Relaxed structures: amorphous Ge30S50Se20

A learned potential made each cell by melting and quenching, and DFT then relaxed it at 0 K.

A cell of the glass, with its volume free (Ge30S50Se20), relaxed in r2SCAN+rVV10:
100
Lattice="14.148 0 0 0 14.148 0 0 0 14.148" pbc="T T T"
S 9.445 13.823 0.042
Ge 5.148 3.007 0.092
S 8.031 7.608 0.316
S 1.971 12.464 0.308
Ge 8.777 9.719 0.484
Ge 3.175 5.776 0.795
Se 13.912 8.895 0.893
Ge 0.898 0.137 1.01
S 13.903 6.619 0.964
Se 1.559 4.063 1.122
Se 5.41 5.106 1.123
Se 12.666 14.063 1.108
S 4.469 1.499 1.594
Se 9.039 4.287 1.83
Se 12.489 11.93 1.996
Ge 2.752 2.58 2.501
Se 3.018 7.396 2.467
S 5.709 9.744 2.616
Se 9.435 10.119 2.735
S 12.756 3.833 2.838
S 8.141 1.361 3.034
Ge 13.215 6.031 3.034
S 1.357 0.941 3.06
S 7.505 3.262 3.088
S 11.421 7.368 3.084
Ge 10.632 3.705 3.497
Ge 7.532 9.171 3.791
S 7.822 6.967 4.018
Se 10.135 1.433 4.09
Ge 2.576 5.834 4.235
S 3.318 3.716 4.334
Ge 12.119 12.199 4.322
Ge 5.056 10.608 4.564
S 4.652 12.811 4.617
Ge 9.959 6.839 4.709
S 0.436 6.284 4.812
S 3.101 9.649 5.026
S 13.174 10.338 4.983
Se 9.906 12.174 5.262
S 10.266 4.775 5.451
S 12.787 14.02 5.5
S 6.879 10.054 5.75
Se 4.038 6.682 5.935
S 10.127 8.319 6.39
S 6.284 3.283 6.462
Se 1.366 12.728 6.471
S 12.095 8.005 6.835
Ge 4.953 13.088 6.822
Ge 2.643 10.781 6.906
Ge 11.259 13.167 6.935
Ge 13.873 11.09 6.968
Ge 5.146 5.043 7.261
Se 7.115 13.894 7.258
Se 3.65 0.755 7.64
Ge 5.824 1.646 7.93
S 1.052 9.566 7.933
S 4.552 11.208 7.988
S 10.327 0.652 8.111
S 6.588 6.521 8.178
S 12.218 11.705 8.338
S 13.922 5.714 8.443
Ge 11.978 6.79 8.729
S 9.998 5.777 8.943
S 3.959 4.612 9.13
Se 1.42 2.577 9.461
S 6.582 2.333 9.903
Ge 5.195 6.325 9.896
S 3.904 8.156 9.91
Ge 13.891 4.139 10.017
S 11.924 3.059 10.055
Se 0.003 0.738 10.243
Ge 9.993 14.026 10.173
S 11.801 8.112 10.538
Se 8.429 12.302 10.573
S 1.377 13.245 10.585
Ge 9.908 6.964 10.846
S 8.238 8.498 10.909
S 9.321 1.716 11.244
S 11.743 13.496 11.496
Ge 5.473 1.622 11.719
S 6.133 5.757 11.854
Se 4.694 13.545 11.981
Ge 11.748 4.019 12.064
S 13.718 5.038 12.071
Ge 3.415 8.26 12.076
S 3.925 3.1 12.347
Ge 6.876 7.751 12.528
S 1.964 9.944 12.479
Ge 2.346 13.74 12.596
Se 9.952 5.446 12.69
Se 2.475 6.229 12.724
Ge 10.686 0.876 12.801
S 0.099 9.195 12.894
Ge 9.083 12.048 12.867
S 5.179 9.086 13.129
S 6.967 2.111 13.348
S 10.498 10.356 13.342
S 1.357 1.425 13.394
S 11.782 2.53 13.77
S 7.297 11.238 13.938

A cell of the glass, with its volume free (Ge30S50Se20), relaxed in r2SCAN+rVV10:
100
Lattice="14.3083 0 0 0 14.3083 0 0 0 14.3083" pbc="T T T"
S 13.123 8.326 0.08
S 11.197 14.042 0.082
S 13.708 2.745 0.257
S 10.136 1.449 0.53
Se 7.954 4.11 0.871
Ge 11.927 10.034 0.913
Ge 4.378 0.894 1.011
Se 4.006 3.24 1.006
S 13.262 11.775 1.471
Ge 11.909 2.332 1.562
S 6.435 12.237 1.686
S 2.628 14.024 1.74
Se 5.523 10.227 1.882
Ge 6.133 3.13 2.043
S 3.944 7.256 2.116
Ge 11.744 13.294 2.109
S 6.258 0.893 2.21
S 11.528 4.338 2.561
S 0.425 5.857 2.668
S 11.318 8.854 2.701
S 8.428 7.133 2.773
Se 1.03 9.593 2.983
S 12.522 0.819 3.137
Ge 8.287 4.922 3.073
Ge 1.985 7.418 3.171
S 10.008 12.428 3.215
Ge 2.835 13.839 3.928
S 10.128 3.999 4.024
S 6.422 4.132 4.032
Ge 10.772 10.502 4.051
S 3.847 11.935 4.592
Ge 8.006 7.992 4.773
Se 0.67 13.342 4.762
Ge 0.235 5.893 4.895
S 3.72 1.249 5.022
Se 5.693 8.464 5.124
Ge 14.147 9.581 5.056
S 8.931 9.989 5.22
S 12.534 11.12 5.298
Se 2.43 6.698 5.371
S 13.113 7.624 5.49
Ge 2.115 11.972 6.037
Se 13.633 4.358 6.327
S 8.246 6.454 6.394
S 6.28 13.394 6.61
S 1.293 10.031 6.727
Ge 4.319 0.143 6.888
Ge 6.134 7.013 6.92
S 4.985 5.138 7.291
S 9.521 0.128 7.549
Ge 13.636 6.499 7.829
S 2.836 13.064 7.854
Ge 7.378 0.221 8.172
Se 6.562 2.442 8.174
S 11.396 6.258 8.346
S 9.556 11.145 8.379
S 4.475 1.693 8.47
S 12.666 9.54 8.533
S 12.47 1.816 8.575
S 13.835 12.731 8.73
Se 8.869 9.109 8.839
Se 9.299 3.6 8.866
S 5.638 8.041 8.856
Ge 10.339 1.492 9.102
Ge 4.62 6.107 9.278
Ge 11.043 8.214 9.288
S 2.407 6.083 9.424
Ge 13.709 0.384 9.768
Se 1.534 1.396 9.862
Ge 12.567 11.296 9.907
S 6.969 13.433 10.097
Se 10.315 11.945 10.277
Se 0.791 3.267 11.11
Ge 8.514 3.811 11.118
S 5.431 5.19 11.142
S 7.398 5.784 11.117
S 13.994 6.971 11.124
S 10.092 0.919 11.239
Ge 1.892 7.111 11.345
S 11.904 3.956 11.441
Se 2.949 9.225 11.374
S 10.913 8.207 11.533
Ge 7.926 0.481 11.56
S 13.148 0.194 11.92
S 6.924 2.434 11.906
Se 13.716 10.87 11.933
Ge 12.976 8.645 12.194
Ge 13.266 2.392 12.399
S 10.233 4.39 12.504
S 5.947 10.952 12.601
Se 2.43 5.867 13.294
S 4.572 14.293 13.272
S 5.754 7.498 13.523
S 8.148 13.661 13.458
Se 2.547 9.658 13.647
Ge 6.14 12.787 13.822
Se 10.086 10.822 13.937
Se 8.826 8.824 14.007
Ge 6.551 9.467 14.181
Ge 3.647 7.641 14.251

A cell of the glass, with its volume free (Ge30S50Se20), relaxed in r2SCAN+rVV10:
100
Lattice="14.2361 0 0 0 14.2361 0 0 0 14.2361" pbc="T T T"
Se 9.46 5.676 0.033
S 1.675 11.821 0.106
Se 2.284 1.45 0.192
S 7.934 10.061 0.179
Ge 0.201 2.564 0.454
Ge 7.241 6.312 0.469
S 6.055 4.432 0.767
S 7.658 13.699 1.073
S 12.705 10.584 1.378
Ge 9.688 12.865 1.455
S 9.213 2.68 1.676
S 12.174 4.96 2.048
Se 6.58 7.924 2.094
Ge 9.895 4.764 2.198
Se 2.77 4.545 2.339
S 4.758 0.467 2.446
S 11.247 14.135 2.37
S 14.162 1.97 2.6
S 9.368 11.035 2.698
Ge 5.102 4.709 2.755
Ge 6.735 13.759 3.087
Ge 9.924 1.431 3.345
Ge 11.476 10.503 3.251
Ge 12.893 3.513 3.554
S 5.67 6.65 3.672
S 6.133 11.717 3.842
Se 2.323 12.56 3.897
S 9.067 5.6 3.956
S 5.919 3.236 4.242
S 11.509 8.466 4.199
Ge 4.454 1.574 4.364
Ge 2.052 4.15 4.557
Se 8.219 0.451 4.701
Se 9.382 8.31 4.776
S 12.245 11.996 4.755
Se 11.294 2.481 4.975
S 14.18 4.687 5.01
Ge 4.398 12.477 5.021
S 2.421 2.045 5.163
Se 0.551 9.321 5.604
S 3.351 5.633 5.691
Ge 1.763 11.353 5.863
S 5.088 0.163 5.974
Se 9.285 10.499 5.962
S 6.203 8.645 6.103
Ge 13.181 10.845 6.444
Se 6.837 5.075 6.708
S 3.812 11.121 6.703
S 0.352 12.401 7.256
Ge 7.675 9.748 7.395
Ge 6.224 7.132 7.73
S 10.345 13.238 7.702
Ge 3.016 5.64 7.885
S 0.795 5.745 8.041
Se 11.312 5.17 8.063
S 12.056 9.886 8.132
S 6.872 11.729 8.11
S 13.112 1.664 8.212
S 7.079 1.718 8.431
Ge 6.256 3.76 8.519
S 4.208 7.25 8.804
Se 3.789 3.475 8.916
Se 7.965 8.025 9.031
Ge 11.558 0.299 9.076
Ge 11.048 11.632 9.086
S 4.414 13.826 9.184
Ge 11.9 3.211 9.276
Se 0.186 7.355 9.441
Ge 12.429 6.125 9.935
S 10.302 1.867 10.051
Ge 6.091 0.679 10.179
Ge 7.59 11.631 10.196
S 6.742 4.876 10.38
S 9.555 10.61 10.439
S 12.387 12.906 10.351
S 12.837 4.21 11.037
S 6.013 10.258 10.998
S 2.716 10.92 10.976
Ge 3.301 13.088 10.958
Ge 4.809 4.053 11.15
S 11.044 7.404 11.137
S 7.741 13.681 11.078
S 1.435 0.008 11.19
Se 1.413 4.69 11.992
Se 5.293 1.927 12.065
S 12.692 10.043 12.249
Se 3.594 5.605 12.39
S 12.426 8.025 12.541
S 6.694 7.133 12.648
S 4.555 13.114 12.823
Ge 6.373 9.318 12.978
Ge 3.416 11.206 13.097
Se 12.789 1.588 13.27
Ge 1.235 13.819 13.4
S 10.249 12.55 13.546
Ge 11.243 10.61 13.897
S 13.323 13.792 13.932
Se 0.29 4.875 14.034
S 9.647 8.993 13.999
S 4.477 9.6 14.187

A cell of the glass, with its volume free (Ge30S50Se20), relaxed in r2SCAN+rVV10:
100
Lattice="14.3351 0 0 0 14.3351 0 0 0 14.3351" pbc="T T T"
Ge 10.462 8.866 0.017
Se 12.282 7.306 0.073
S 1.94 4.152 0.206
S 13.002 3.387 0.449
S 8.627 7.643 0.436
Se 9.682 5.646 0.658
Ge 12.42 11.606 0.986
Se 9.146 2.584 1.314
S 10.372 10.704 1.272
Ge 3.984 10.72 1.521
S 12.318 13.792 1.49
Se 6.105 9.637 1.613
Ge 0.254 4.387 1.674
S 5.755 1.386 1.848
S 8.121 4.434 1.788
Ge 5.824 13.501 2.05
Se 4.626 6.02 2.231
S 13.847 10.356 2.176
S 14.265 6.437 2.497
S 3.76 12.741 2.453
S 2.833 9.256 2.75
Ge 4.82 8.245 3.048
S 11.544 3.554 3.503
S 0.633 3.36 3.612
Se 7.218 12.529 3.723
S 3.687 2.839 3.914
Ge 3.894 5.025 4.248
Ge 13.341 10.794 4.293
Se 10.345 0.134 4.379
Ge 0.386 5.419 4.445
S 9.691 6.54 4.426
S 11.175 10.862 4.934
S 13.872 12.873 4.894
Se 7.38 1.785 5.109
Ge 11.448 2.059 5.18
Ge 11.134 5.011 5.159
S 5.417 8.384 5.25
S 0.203 9.174 5.224
Se 7.48 9.151 5.329
S 2.289 6.118 5.379
Ge 5.266 2.753 5.505
Ge 11.731 12.94 5.54
Ge 6.623 13.916 5.55
S 5.497 4.946 5.789
S 4.4 14.031 5.871
S 13.496 1.552 6.006
Se 13.148 5.806 6.159
Ge 8.743 7.309 6.307
Se 10.178 3.433 6.64
Se 4.34 1.428 7.252
S 7.841 13.155 7.285
Ge 0.411 9.735 7.365
S 1.559 11.65 7.502
S 7.468 6.037 7.64
S 4.906 10.766 7.605
S 11.486 13.265 7.725
S 10.344 7.655 7.849
Ge 12.881 0.657 7.971
S 1.196 7.855 8.319
S 12.879 9.935 8.563
Ge 6.581 11.825 8.588
Ge 3.255 11.448 8.95
S 8.177 3.101 9.121
S 11.979 2.304 9.167
Ge 9.002 6.443 9.202
S 8.078 10.274 9.189
Se 0.247 14.332 9.505
Se 3.909 3.631 9.646
S 5.211 7.74 9.661
Ge 13.834 8.269 9.705
Se 3.68 13.639 9.732
Se 9.733 4.369 10.128
S 12.34 6.71 10.382
S 7.19 1.97 10.47
Ge 6.936 8.882 10.514
S 2.72 10.071 10.614
Se 5.741 12.882 10.559
S 2.849 5.276 10.672
Ge 13.353 1.612 10.768
S 8.434 7.38 11.135
Ge 5.466 3.124 11.369
S 0.266 3.341 11.412
Ge 4.577 6.476 11.404
S 0.093 8.868 11.769
Ge 12.406 8.058 12.194
S 6.051 5.047 12.336
S 10.777 9.585 12.257
Se 11.838 0.901 12.438
Ge 4.105 9.738 12.366
S 6.328 9.982 12.354
S 4.648 1.519 12.717
S 3.65 7.659 13.055
Se 13.481 11.786 13.21
Se 8.369 2.084 13.47
Ge 0.455 2.813 13.554
S 1.015 0.654 13.821
S 3.189 11.152 13.81
Ge 13.325 14.056 13.834
Ge 6.36 0.966 14.08
S 6.587 13.057 14.326

A cell of the glass, with its volume free (Ge30S50Se20), relaxed in r2SCAN+rVV10:
100
Lattice="14.1088 0 0 0 14.1088 0 0 0 14.1088" pbc="T T T"
Se 9.368 6.765 0.136
Ge 1.567 4.469 0.158
Se 1.983 0.008 0.321
Ge 12.53 5.9 0.299
Se 11.082 0.365 0.388
S 9.16 10.172 0.681
S 4.121 13.889 0.738
S 0.525 6.349 0.815
S 7.593 0.557 1.237
Se 5.97 3.847 1.178
Se 11.244 7.656 1.215
Se 11.95 3.839 1.291
Ge 7.141 9.436 1.329
S 3.844 6.896 1.739
S 6.031 11.299 1.945
S 13.353 12.395 1.865
S 9.627 11.689 1.973
Se 2.279 3.428 2.168
Ge 6.156 1.839 2.405
Ge 7.668 12.735 2.397
Ge 4.181 4.791 2.456
S 10.842 0.804 2.553
S 4.353 0.499 2.655
S 7.295 7.663 2.727
Ge 12.768 14.012 3.326
Ge 5.184 7.395 3.466
Ge 13.263 11.154 3.705
S 0.427 1.202 3.77
S 1.078 10.029 4.018
S 11.961 9.394 4.168
S 8.156 3.73 4.43
S 6.625 2.275 4.563
S 8.096 13.152 4.558
Se 11.924 3.466 4.685
Se 4.891 5.367 4.656
Se 4.61 9.331 4.662
S 10.358 6.538 4.924
S 8.735 9.985 5.018
S 12.473 12.715 5.111
Ge 13.777 8.984 5.444
Ge 13.786 2.306 5.587
S 4.453 13.931 5.651
Ge 6.679 9.552 5.797
S 13.887 6.853 6.05
S 1.349 3.739 6.067
Ge 9.249 8.104 6.09
Ge 6.482 13.089 6.076
S 8.527 3.983 6.419
Ge 10.703 3.401 6.704
Ge 11.737 6.616 6.697
S 7.179 7.619 6.82
S 13.945 10.363 7.202
S 6.047 11.184 7.172
Se 7.612 0.532 7.496
S 10.905 1.32 7.474
Se 13.109 1.189 7.614
Ge 4.098 0.618 7.711
S 10.781 8.367 7.7
S 4.5 2.827 7.843
S 1.891 0.731 8.014
Ge 2.247 2.94 7.963
S 11.68 4.869 8.092
S 2.545 7.758 8.243
Ge 0.96 9.265 8.775
S 4.697 13.35 9.352
Ge 6.921 13.64 9.496
S 1.966 11.075 9.617
S 1.446 4.162 9.666
Se 5.651 9.21 9.882
Se 8.076 11.612 9.918
S 13.598 8.094 9.974
Se 7.429 2.774 10.149
Se 4.938 5.588 10.103
Ge 3.806 7.704 10.126
Se 12.45 11.799 10.268
S 9.019 5.761 10.681
S 0.599 0.168 11.047
Ge 3.249 4.17 11.031
Ge 12.469 9.648 11.145
S 7.373 0.844 11.257
S 10.333 9.013 11.359
S 11.208 2.663 11.494
Ge 9.189 3.667 11.451
Se 3.871 1.956 11.584
Ge 2.384 10.435 11.687
Ge 5.797 10.197 12.041
Ge 10.334 6.9 12.083
Se 2.542 8.123 12.096
S 7.614 11.537 12.068
S 12.37 6.01 12.178
Ge 13.248 12.987 12.324
Ge 1.74 1.401 12.489
S 4.1 11.616 12.466
S 0.345 3.106 13.007
S 3.224 5.26 12.991
S 0.7 11.12 13.125
S 13.409 9.626 13.237
S 8.705 3.311 13.591
Se 6.002 8.447 13.62
Ge 10.83 2.603 13.716

A cell of the glass, with its volume free (Ge30S50Se20), relaxed in r2SCAN+rVV10:
100
Lattice="14.1018 0 0 0 14.1018 0 0 0 14.1018" pbc="T T T"
Se 1.525 12.411 0.012
S 12.458 6.288 0.105
Ge 13.39 4.236 0.234
S 4.925 13.018 0.223
S 5.476 9.156 0.393
Ge 7.605 9.712 0.379
S 2.127 5.883 0.571
Ge 7.71 6.305 0.555
Se 11.764 13.2 0.616
S 11.182 11.065 0.662
Se 8.877 4.307 1.013
S 3.411 11.976 1.094
Ge 4.771 0.964 1.167
S 8.892 8.067 1.199
S 2.653 1.574 1.505
Se 8.111 11.448 1.912
S 6.026 5.935 1.972
Ge 5.357 8.057 2.308
S 3.137 8.02 2.384
Se 14.012 3.656 2.481
Se 9.237 1.313 2.707
Ge 1.651 5.239 2.704
Ge 11.814 10.506 2.778
Ge 11.034 13.835 2.815
S 13.988 11.188 2.875
S 6.232 11.244 3.076
Se 5.584 1.277 3.395
S 11.501 8.52 3.363
Ge 3.413 2.208 3.51
S 11.348 4.657 3.668
S 3.464 4.419 3.782
S 12.498 1.079 3.87
Se 9.357 5.552 3.924
S 10.661 12.043 4.036
Ge 10.785 2.499 4.052
S 0.686 6.73 4.126
Se 6.334 9.297 4.097
Ge 2.493 7.988 4.524
Ge 0.153 10.86 5.033
S 2.114 1.329 5.115
Se 2.427 10.189 5.313
S 4.024 6.905 5.796
S 9.663 2.458 5.995
S 12.633 9.625 6.004
S 0.276 12.836 6.106
Ge 9.33 6.212 6.191
S 9.381 8.47 6.265
S 7.118 5.803 6.483
Se 5.243 2.93 6.608
S 13.191 2.73 6.716
Ge 3.358 1.485 6.958
S 10.929 13.369 7.096
Ge 11.13 3.27 7.42
S 3.969 13.485 7.48
Se 7.69 0.236 7.559
S 10.89 5.508 7.641
Ge 12.892 12.426 7.694
S 0.991 5.815 7.802
Ge 4.251 7.923 7.776
S 5.806 9.571 7.751
Ge 7.956 9.048 7.89
S 12.98 10.213 7.982
Ge 0.422 3.683 8.221
S 2.425 9.069 8.379
Ge 6.464 2.091 8.465
S 9.044 10.865 8.513
Ge 6.858 5.67 8.661
Se 2.158 2.248 8.842
Ge 11.048 0.119 9.137
Ge 7.954 12.72 9.294
S 10.742 2.317 9.418
S 7.704 3.769 9.406
Se 4.71 6.219 9.394
S 8.411 7.316 9.445
S 13.15 13.582 9.602
Ge 4.431 13.682 9.661
Ge 0.447 6.064 9.958
S 5.248 1.59 10.241
Se 12.72 7.496 10.235
S 13.829 3.98 10.347
Se 5.971 12.06 10.401
Ge 2.165 8.945 10.61
S 9.644 13.308 10.652
Se 0.359 10.426 11.004
S 2.683 13.651 11.05
S 2.053 6.833 11.339
S 10.32 4.944 11.397
Ge 8.356 7.968 11.702
S 3.717 10.033 11.808
Ge 2.168 11.65 11.952
Ge 11.654 6.55 12.137
Se 7.759 10.198 12.135
S 8.572 2.051 12.18
S 10.436 8.415 12.272
S 7.05 6.367 12.496
Ge 9.945 3.6 13.142
Se 1.452 4.22 13.371
S 7.532 1.233 13.679
Se 11.972 2.448 13.692
S 5.755 2.382 13.824
